Relaxed point defects in Mg2SnGeP4 (I-4)

Each is one defect in a periodic cell, named by the atoms that it adds and removes. Nearby atoms may have rearranged, and its site needn't be the most stable one. Unless it was free, the lattice is the bulk crystal's, which may come from another functional.

One interstitial Mg atom (Ge6Mg13P24Sn6, charge +1, atomic moments summing to 0.4 μB), loosely relaxed in r2SCAN:
49
Lattice="2.9135 -8.7405 -5.5421 2.9135 8.7405 -5.5421 8.7405 -2.9135 5.5421" pbc="T T T"
Mg 5.952 -2.925 -8.306
Ge 8.714 -0.02 -8.33
Mg 5.791 2.892 -8.292
P 7.376 -4.518 -7.002
P 10.08 -1.367 -7.008
P 7.344 1.323 -7.007
P 4.262 4.492 -7.022
P 4.311 -1.407 -6.929
Sn 5.812 -5.846 -5.55
Mg 8.712 -2.931 -5.578
Mg 2.933 2.929 -5.577
Mg 8.703 2.913 -5.569
Mg 14.528 -2.905 -5.544
Sn 5.868 -0.018 -5.493
Sn 11.598 -0.011 -5.533
Mg 2.94 -2.959 -5.341
P 7.159 -7.413 -4.123
P 10.306 -4.304 -4.144
P 7.203 -1.589 -4.089
P 12.991 -1.503 -4.123
P 4.433 1.525 -4.13
P 10.264 1.563 -4.122
P 7.154 4.28 -4.125
P 4.45 7.377 -4.135
P 4.494 -4.359 -4.023
Mg 8.613 -5.836 -2.813
Ge 5.834 -2.928 -2.758
Mg 2.919 -0.01 -2.771
Mg 8.733 -0.003 -2.819
Ge 5.798 2.902 -2.826
Mg 8.693 5.828 -2.81
Mg 11.665 -5.804 -2.746
Ge 11.65 -2.812 -2.731
P 10.294 -7.37 -1.464
P 4.459 -1.567 -1.473
P 7.135 1.5 -1.549
P 10.287 4.305 -1.527
P 7.191 -4.269 -1.436
P 10.221 -1.478 -1.431
P 1.372 1.522 -1.45
Sn 8.709 2.896 -0.227
Sn 2.901 -2.906 -0.031
Sn 8.738 -2.904 -0.008
Mg 5.818 -0.016 -0.016
P 7.341 -1.396 1.43
P 10.068 1.377 1.415
P 10.09 -4.434 1.454
Ge 8.729 -5.822 2.727
Ge 8.723 -0.091 2.762

P in place of one Mg atom (Ge6Mg11P25Sn6, charge +3), relaxed in r2SCAN:
48
Lattice="2.9135 -8.7405 -5.5421 2.9135 8.7405 -5.5421 8.7405 -2.9135 5.5421" pbc="T T T"
Mg 5.76 -2.958 -8.298
P 7.3 -4.522 -6.998
P 4.319 -1.388 -6.97
P 9.982 -1.358 -7.044
P 4.28 4.466 -7.004
P 7.314 1.412 -6.933
Mg 8.672 -2.94 -5.536
Sn 5.813 -0.008 -5.486
Mg 2.94 2.885 -5.542
Sn 5.803 -5.831 -5.448
P 13.153 -1.671 -4.264
P 4.267 7.502 -4.23
P 7.185 -7.395 -4.107
P 4.448 -4.265 -4.075
P 10.295 -4.285 -4.108
P 7.199 -1.537 -4.066
P 10.33 1.569 -4.057
P 4.456 1.551 -4.048
P 7.131 4.363 -4.042
Ge 5.739 -8.613 -2.774
Mg 2.946 -5.814 -2.783
Mg 8.718 -5.821 -2.786
Ge 11.713 -3.023 -2.791
Ge 5.852 -2.917 -2.769
Mg 2.947 -0.06 -2.772
Mg 8.786 -0.017 -2.784
Ge 5.821 2.921 -2.752
P 10.273 -7.402 -1.493
P 7.207 -4.279 -1.456
P 10.391 -1.558 -1.534
P 4.502 -1.536 -1.454
P 7.301 1.618 -1.486
P 1.241 1.372 -1.317
P 10.402 4.412 -1.318
Sn 8.676 -8.709 -0.112
Sn 2.927 -2.893 -0.082
Sn 8.808 -2.923 -0.083
Mg 11.661 -5.864 -0.027
Mg 5.818 -5.771 0.043
Mg 5.886 0.041 -0.038
Sn 8.762 2.873 0.122
P 10.162 -4.435 1.398
P 7.383 -1.428 1.368
P 10.117 1.253 1.511
Ge 8.858 -5.775 2.746
Mg 5.801 -2.827 2.766
Ge 8.634 -0.089 2.761
P 8.726 -2.919 5.524

P in place of one Sn atom (Ge6Mg12P25Sn5, charge +1), loosely relaxed in r2SCAN:
48
Lattice="2.9135 -8.7405 -5.5421 2.9135 8.7405 -5.5421 8.7405 -2.9135 5.5421" pbc="T T T"
Mg 5.867 -2.917 -8.21
Ge 8.678 -0.082 -8.245
Mg 5.799 2.884 -8.239
P 10.128 -1.377 -6.96
P 4.265 4.49 -7.003
P 4.441 -1.193 -6.802
P 7.207 1.183 -6.812
Sn 5.823 -5.87 -5.519
Mg 8.762 -2.953 -5.544
Mg 2.941 -2.904 -5.519
P 5.826 0.002 -5.526
Sn 5.802 5.83 -5.537
P 7.028 -1.418 -4.295
P 4.61 1.387 -4.279
P 4.43 -4.33 -4.074
P 13.058 -1.533 -4.101
P 10.29 1.575 -4.148
P 7.202 4.292 -4.111
P 4.421 7.342 -4.072
P 7.118 -7.387 -3.978
P 10.354 -4.295 -4.03
Mg 2.924 -0.03 -2.855
Mg 8.709 0.034 -2.869
Ge 5.744 -2.853 -2.828
Ge 5.905 2.841 -2.818
Mg 8.744 -5.825 -2.744
Ge 11.715 -2.862 -2.738
P 10.323 -7.375 -1.456
P 7.161 -4.201 -1.534
P 10.242 -1.53 -1.51
P 1.415 1.531 -1.496
P 4.497 4.166 -1.461
P 10.28 4.272 -1.465
P 4.42 -1.521 -1.445
P 7.214 1.51 -1.42
Sn 8.769 -8.723 0.003
Mg 5.802 -5.81 -0.049
Sn 8.709 -2.888 -0.028
Mg 0.02 -0.004 -0.031
Mg 11.651 -0.013 -0.033
Sn 8.781 2.901 0.015
Mg 5.777 0.014 0.061
P 10.076 -4.451 1.397
P 7.381 -1.352 1.448
P 10.155 1.382 1.499
Ge 8.728 -5.811 2.743
Mg 5.837 -2.907 2.766
Ge 8.764 -0.004 2.767

Mg in place of one Ge atom (Ge5Mg13P24Sn6, charge -2), relaxed in r2SCAN:
48
Lattice="2.9135 -8.7405 -5.5421 2.9135 8.7405 -5.5421 8.7405 -2.9135 5.5421" pbc="T T T"
Mg 5.828 -0.011 -11.072
Mg 5.881 -2.94 -8.279
Ge 8.737 0.002 -8.306
Mg 5.797 2.907 -8.232
P 4.279 -1.409 -7.06
P 10.108 -1.366 -6.979
P 7.361 1.33 -6.967
P 4.27 4.51 -6.962
P 7.294 -4.41 -6.888
Sn 5.746 -0.024 -5.554
Sn 5.808 -5.757 -5.504
Mg 2.918 -2.918 -5.548
Mg 8.691 -2.916 -5.518
P 10.325 -4.311 -4.154
P 4.384 1.474 -4.198
P 7.271 4.378 -4.167
P 7.171 -7.369 -4.094
P 7.161 -1.515 -4.092
P 13.016 -1.542 -4.078
P 10.282 1.555 -4.114
P 4.479 7.367 -4.095
P 4.398 -4.284 -4.021
Mg 8.761 -5.825 -2.826
Ge 11.643 -2.954 -2.796
Ge 5.807 -2.879 -2.778
Mg 2.901 0.033 -2.835
Mg 8.726 0.005 -2.77
Mg 5.834 2.901 -2.766
Mg 8.739 5.807 -2.776
P 10.288 -7.391 -1.468
P 7.218 -4.263 -1.513
P 10.259 -1.582 -1.521
P 4.456 -1.485 -1.487
P 7.304 1.457 -1.374
P 1.378 1.556 -1.407
P 10.285 4.253 -1.434
Sn 8.739 -8.737 0.002
Mg 5.821 -5.767 -0.026
Sn 2.988 -2.881 -0.003
Sn 8.728 -2.908 -0.019
Mg 11.642 -0.057 -0.042
Mg 5.878 0.001 0.021
Sn 8.788 2.809 0.008
P 10.09 -4.459 1.428
P 7.398 -1.395 1.496
P 10.181 1.335 1.49
Ge 8.737 -5.822 2.764
Ge 8.783 -0.014 2.779

Mg in place of one Ge atom (Ge5Mg13P24Sn6, charge -1, atomic moments summing to 0.5 μB), relaxed in r2SCAN:
48
Lattice="2.9135 -8.7405 -5.5421 2.9135 8.7405 -5.5421 8.7405 -2.9135 5.5421" pbc="T T T"
Mg 5.83 -0.012 -11.069
Mg 5.896 -2.954 -8.293
Ge 8.732 0.001 -8.299
Mg 5.797 2.905 -8.238
P 4.281 -1.418 -7.069
P 10.112 -1.359 -6.979
P 7.358 1.331 -6.966
P 4.273 4.509 -6.962
P 7.316 -4.421 -6.837
Sn 5.746 -0.03 -5.581
Sn 5.791 -5.778 -5.481
Mg 8.732 -2.895 -5.5
P 4.378 1.445 -4.188
P 7.277 4.389 -4.163
P 7.167 -7.366 -4.072
P 10.327 -4.316 -4.136
P 7.149 -1.507 -4.095
P 13.021 -1.538 -4.082
P 10.283 1.562 -4.121
P 4.482 7.36 -4.087
P 4.39 -4.276 -4.025
Mg 8.76 -5.827 -2.811
Ge 5.804 -2.883 -2.785
Ge 11.655 -2.949 -2.807
Mg 2.878 0.018 -2.832
Mg 8.727 0.025 -2.796
Mg 5.826 2.913 -2.822
P 10.289 -7.39 -1.468
P 7.213 -4.256 -1.516
P 10.263 -1.58 -1.522
P 4.452 -1.488 -1.491
P 1.378 1.553 -1.409
P 10.291 4.259 -1.443
P 7.28 1.46 -1.327
Mg 11.649 -0.056 -0.055
Sn 8.743 -8.736 0
Mg 5.821 -5.763 -0.035
Mg 11.654 -5.83 -0.013
Sn 2.984 -2.88 -0.011
Sn 8.731 -2.912 -0.029
Mg 5.834 -0.016 0.047
Sn 8.804 2.838 0.016
P 10.085 -4.465 1.423
P 7.411 -1.395 1.487
P 10.188 1.32 1.487
Ge 8.738 -5.826 2.757
Mg 5.827 -2.917 2.765
Ge 8.779 -0.011 2.781

Mg in place of one Sn atom (Ge6Mg13P24Sn5, charge -2), relaxed in r2SCAN:
48
Lattice="2.9135 -8.7405 -5.5421 2.9135 8.7405 -5.5421 8.7405 -2.9135 5.5421" pbc="T T T"
Mg 5.827 0.003 -11.06
Mg 5.771 -2.862 -8.288
Mg 5.881 2.857 -8.27
P 7.354 -4.421 -6.99
P 4.268 -1.336 -6.982
P 10.119 -1.348 -7.014
P 7.388 1.313 -6.983
P 4.293 4.451 -6.985
Mg 2.95 -2.895 -5.575
Mg 8.7 2.86 -5.551
Sn 5.831 -5.801 -5.544
Mg 8.693 -2.851 -5.522
Mg 5.824 -0.009 -5.537
Sn 11.652 -0.015 -5.531
Mg 2.934 2.88 -5.506
P 7.226 -7.374 -4.148
P 4.458 -4.295 -4.081
P 10.256 -4.264 -4.136
P 7.155 -1.551 -4.085
P 13.002 -1.556 -4.071
P 10.285 1.525 -4.075
P 4.486 1.556 -4.11
P 7.186 4.281 -4.083
P 4.483 7.377 -4.089
Ge 5.835 -8.678 -2.774
Mg 8.736 -5.821 -2.787
Ge 11.651 -2.976 -2.753
Ge 5.887 -2.932 -2.788
Mg 8.699 -0.061 -2.789
Mg 2.968 0.047 -2.798
Ge 5.752 2.926 -2.796
Ge 11.667 2.896 -2.767
Mg 8.742 5.819 -2.771
P 4.469 -1.586 -1.472
P 10.288 -1.564 -1.45
P 7.192 1.582 -1.491
P 10.277 -7.386 -1.449
P 7.193 -4.314 -1.404
P 1.365 1.556 -1.445
P 10.291 4.26 -1.442
Mg 5.848 -0.008 -0.056
Sn 2.924 -2.909 0.005
Sn 8.762 -2.934 -0.001
Sn 8.709 2.912 0
P 7.381 -1.38 1.435
P 10.094 1.369 1.431
P 10.125 -4.466 1.469
Ge 8.739 0.001 2.765

Mg in place of one Sn atom (Ge6Mg13P24Sn5, charge -1, atomic moments summing to 0.5 μB), relaxed in r2SCAN:
48
Lattice="2.9135 -8.7405 -5.5421 2.9135 8.7405 -5.5421 8.7405 -2.9135 5.5421" pbc="T T T"
Mg 5.827 0.004 -11.069
Mg 5.768 -2.852 -8.302
Mg 5.878 2.859 -8.273
P 7.333 -4.422 -7.004
P 4.234 -1.345 -6.982
P 10.114 -1.341 -7.017
P 7.409 1.316 -6.986
P 4.299 4.446 -6.982
Mg 2.929 -2.913 -5.573
Mg 8.677 -2.837 -5.559
Mg 5.823 -0.01 -5.613
Mg 8.706 2.87 -5.552
Sn 5.829 -5.806 -5.547
Sn 11.658 -0.014 -5.543
Mg 2.951 2.872 -5.521
Sn 5.827 5.823 -5.523
P 7.228 -7.372 -4.158
P 4.46 -4.294 -4.081
P 10.236 -4.256 -4.149
P 13.005 -1.553 -4.076
P 4.499 1.514 -4.057
P 10.299 1.529 -4.081
P 7.187 4.278 -4.079
P 4.479 7.385 -4.089
P 7.157 -1.526 -4.028
Ge 5.844 -8.676 -2.794
Mg 8.736 -5.827 -2.798
Ge 11.645 -2.974 -2.787
Ge 5.859 -2.938 -2.763
Mg 2.945 0.013 -2.761
Mg 8.725 -0.009 -2.763
Ge 5.778 2.933 -2.777
Ge 11.669 2.895 -2.763
Mg 8.744 5.819 -2.769
P 10.274 -7.388 -1.46
P 7.193 1.584 -1.471
P 7.207 -4.314 -1.412
P 4.465 -1.591 -1.443
P 10.298 -1.581 -1.448
P 1.361 1.562 -1.446
P 10.294 4.262 -1.445
Sn 8.76 -2.939 0.006
Mg 5.855 -0.012 -0.044
Sn 8.717 2.925 -0.004
P 7.386 -1.383 1.438
P 10.1 1.37 1.431
P 10.125 -4.473 1.474
Ge 8.74 0 2.76

Ge in place of one P atom (Ge7Mg12P23Sn6, charge -1), relaxed in r2SCAN:
48
Lattice="2.9135 -8.7405 -5.5421 2.9135 8.7405 -5.5421 8.7405 -2.9135 5.5421" pbc="T T T"
Mg 5.83 -2.894 -8.301
Ge 8.725 0.018 -8.294
Mg 5.826 2.924 -8.298
P 7.365 -4.446 -7.018
P 4.29 -1.346 -6.991
P 10.117 -1.34 -6.986
P 7.351 1.363 -6.968
P 4.27 4.482 -7.003
Mg 8.759 -2.94 -5.556
Mg 2.921 -8.719 -5.54
Sn 5.859 -5.811 -5.548
Mg 2.927 -2.914 -5.547
Sn 5.803 0.014 -5.518
Mg 8.72 2.935 -5.522
P 7.183 -7.367 -4.064
P 4.467 -4.293 -4.093
P 10.333 -4.273 -4.106
P 7.178 -1.577 -4.135
P 13.025 -1.527 -4.083
P 4.424 1.578 -4.134
P 10.31 1.558 -4.119
P 7.16 4.311 -4.096
P 4.46 7.391 -4.09
Mg 8.775 -5.812 -2.798
Ge 5.828 -2.913 -2.777
Ge 11.658 -2.912 -2.772
Mg 8.792 -0.053 -2.85
Mg 2.925 0.023 -2.789
Ge 5.826 2.893 -2.771
Mg 8.742 5.795 -2.738
P 10.311 -7.382 -1.47
P 7.201 -4.276 -1.458
P 4.44 -1.558 -1.466
P 10.289 -1.561 -1.467
Ge 7.173 1.398 -1.472
P 1.391 1.563 -1.44
P 10.307 4.275 -1.418
Sn 8.767 -8.72 -0.009
Sn 2.901 -2.902 -0.007
Sn 8.741 -2.907 -0.006
Mg 11.617 0.027 -0.02
Sn 8.716 2.854 -0.03
Mg 5.78 -0.073 0.084
P 10.114 -4.451 1.436
P 7.397 -1.406 1.496
P 10.131 1.392 1.475
Ge 8.737 -5.8 2.767
Ge 8.778 0.004 2.762

Sn in place of one P atom (Ge6Mg12P23Sn7, charge -1), relaxed in r2SCAN:
48
Lattice="2.9135 -8.7405 -5.5421 2.9135 8.7405 -5.5421 8.7405 -2.9135 5.5421" pbc="T T T"
Mg 5.84 -2.865 -8.276
Ge 8.712 0.027 -8.279
Mg 5.821 2.929 -8.292
P 7.357 -4.422 -7.015
P 4.288 -1.341 -6.983
P 10.119 -1.327 -6.979
P 7.334 1.366 -6.958
P 4.252 4.487 -7.016
Mg 8.781 -2.955 -5.567
Mg 2.933 -8.694 -5.531
Sn 5.872 -5.805 -5.548
Mg 2.935 -2.918 -5.545
Sn 5.786 0.023 -5.514
Mg 8.705 2.945 -5.527
P 7.161 -1.607 -4.18
P 4.382 1.597 -4.173
P 4.465 -4.304 -4.091
P 10.352 -4.259 -4.088
P 13.026 -1.516 -4.078
P 10.318 1.574 -4.146
P 7.143 4.336 -4.115
P 4.457 7.403 -4.089
P 7.175 -7.359 -4.039
Mg 8.877 -0.152 -2.976
Mg 8.791 -5.81 -2.8
Ge 5.824 -2.917 -2.786
Ge 11.668 -2.904 -2.757
Mg 2.922 0.037 -2.801
Ge 5.765 2.939 -2.827
Mg 8.73 5.779 -2.711
P 10.33 -7.381 -1.478
P 7.198 -4.275 -1.465
P 4.422 -1.562 -1.484
P 10.286 -1.571 -1.468
Sn 7.17 1.296 -1.468
P 1.408 1.568 -1.433
P 10.332 4.297 -1.408
Sn 8.784 -8.706 -0.018
Sn 2.878 -2.891 -0.028
Sn 8.736 -2.911 -0.007
Mg 11.582 0.047 -0.049
Sn 8.785 2.89 0.028
Mg 5.688 -0.194 0.206
P 10.121 -4.45 1.426
P 7.415 -1.44 1.539
P 10.173 1.397 1.516
Ge 8.737 -5.787 2.758
Ge 8.798 0.005 2.768
